Relaxed point defects in Ca2NiSi3 (C2221)

Each is one defect in a periodic cell, named by the atoms that it adds and removes. Nearby atoms may have rearranged, and its site needn't be the most stable one. Unless it was free, the lattice is the bulk crystal's, which may come from another functional.

One Ca vacancy (Ca15Ni8Si24), relaxed in r2SCAN:
47
Lattice="2.9 -6.9427 5.767 2.9 -6.9427 -5.767 5.7999 13.8854 0" pbc="T T T"
Ca 2.907 -3.509 -4.33
Ni 5.796 -2.312 -4.319
Ca 5.783 3.437 -4.31
Ni 8.708 4.639 -4.328
Si 7.244 5.739 -2.952
Ca 4.329 -6.933 -2.894
Si 4.345 -1.2 -2.939
Ca 7.21 0.013 -2.87
Si 4.321 1.188 -2.754
Si 7.252 8.146 -2.814
Si 5.816 -9.301 -1.463
Ni 2.9 -4.617 -1.437
Ca 5.794 -3.439 -1.441
Si 8.686 -2.359 -1.426
Si 2.933 -2.344 -1.41
Ni 5.791 2.334 -1.43
Ca 8.699 3.498 -1.439
Si 5.801 4.584 -1.429
Si 4.356 -5.753 -0.072
Si 1.488 1.2 -0.085
Si 7.227 1.193 -0.062
Si 4.346 8.16 -0.068
Ca 7.267 -6.947 -0.004
Ca 10.191 0.001 0.001
Ca 7.273 6.949 0.004
Si 4.35 -8.156 0.062
Si 1.484 -1.193 0.077
Si 7.226 -1.198 0.069
Si 4.347 5.753 0.074
Si 5.816 -4.599 1.446
Ca 2.909 -3.519 1.434
Ni 5.794 -2.34 1.436
Si 2.93 2.354 1.403
Si 8.688 2.352 1.427
Ca 5.797 3.44 1.444
Ni 8.689 4.622 1.436
Si 5.798 9.32 1.438
Si 4.323 -1.187 2.75
Si 7.243 5.739 2.816
Ca 4.327 -6.957 2.887
Ca 7.208 -0.008 2.875
Si 4.341 1.203 2.937
Si 7.249 8.148 2.954
Ni 2.913 -4.631 4.323
Ca 5.794 -3.414 4.311
Ni 5.788 2.312 4.319
Ca 8.711 3.513 4.32

One Ni vacancy (Ca16Ni7Si24), relaxed in r2SCAN:
47
Lattice="2.9 -6.9427 5.767 2.9 -6.9427 -5.767 5.7999 13.8854 0" pbc="T T T"
Ca 2.907 -3.506 -4.307
Ni 5.81 -2.31 -4.324
Ni 8.697 4.631 -4.332
Si 7.218 5.741 -2.986
Ca 4.3 -6.933 -2.875
Si 4.39 -1.234 -2.9
Ca 7.246 0.014 -2.911
Si 4.348 1.162 -2.769
Si 7.242 8.145 -2.822
Si 8.744 -2.34 -1.489
Ni 5.79 2.321 -1.457
Ca 8.686 3.515 -1.468
Si 5.784 4.579 -1.465
Si 5.764 -9.302 -1.397
Ni 2.9 -4.648 -1.418
Ca 5.836 -3.421 -1.363
Si 2.921 -2.387 -1.414
Si 4.345 -5.775 -0.069
Si 1.48 1.207 -0.067
Si 7.261 1.231 -0.099
Si 4.35 8.158 -0.092
Ca 7.269 -6.946 0.029
Si 7.372 -1.122 -0.042
Ca 10.207 0.029 -0.016
Si 4.332 5.746 0.037
Ca 7.256 6.945 -0.017
Si 4.31 -8.164 0.081
Si 1.479 -1.204 0.092
Ca 4.415 -0.036 0.054
Ca 8.65 -3.495 1.409
Si 8.706 2.378 1.431
Ca 5.798 3.444 1.424
Ni 8.693 4.622 1.444
Si 5.801 9.324 1.424
Si 5.799 -4.698 1.463
Ca 2.951 -3.489 1.478
Si 2.899 2.383 1.45
Ca 7.185 -0.024 2.843
Si 7.274 5.758 2.784
Ca 4.339 -6.963 2.905
Si 4.238 -1.126 2.934
Si 7.263 8.16 2.937
Si 4.33 1.235 2.988
Ni 2.915 -4.618 4.325
Ca 5.769 -3.423 4.288
Ni 5.805 2.35 4.321
Ca 8.72 3.512 4.314

One Si vacancy (Ca16Ni8Si23), relaxed in r2SCAN:
47
Lattice="2.9 -6.9427 5.767 2.9 -6.9427 -5.767 5.7999 13.8854 0" pbc="T T T"
Ca 2.905 -3.49 -4.325
Ni 5.794 -2.332 -4.317
Ca 5.752 3.425 -4.289
Ni 8.7 4.622 -4.332
Si 7.24 5.736 -2.966
Ca 4.307 -6.957 -2.901
Si 4.4 -1.182 -2.912
Ca 7.253 -0.008 -2.885
Si 7.237 8.125 -2.831
Si 4.443 1.158 -2.727
Ni 2.853 -4.617 -1.483
Si 2.88 -2.365 -1.462
Si 8.716 -2.382 -1.459
Ca 8.697 3.487 -1.453
Si 5.785 -9.336 -1.425
Ca 5.766 -3.469 -1.387
Ni 5.84 2.336 -1.397
Si 5.81 4.584 -1.424
Si 4.254 -5.791 -0.152
Si 1.473 1.2 -0.091
Si 7.248 1.188 -0.051
Si 4.326 8.15 -0.053
Si 4.302 -8.132 0.047
Si 7.313 -1.212 0.032
Ca 4.369 -0.011 0.021
Ca 10.195 0.001 -0.008
Ca 7.249 6.938 0
Ca 7.208 -6.878 0.076
Si 1.454 -1.203 0.06
Si 4.317 5.744 0.067
Ca 2.95 -3.516 1.41
Si 8.699 2.356 1.44
Ca 5.793 3.442 1.445
Ni 8.702 4.607 1.44
Si 5.801 9.311 1.442
Ni 5.801 -1.994 1.463
Si 2.897 2.361 1.452
Ca 4.385 -6.88 2.821
Si 7.274 5.738 2.811
Si 4.29 -1.202 2.89
Ca 7.226 0.006 2.902
Si 7.273 8.146 2.942
Si 4.34 1.211 2.985
Ni 2.93 -4.641 4.309
Ca 5.827 -3.458 4.295
Ni 5.777 2.314 4.349
Ca 8.706 3.495 4.327
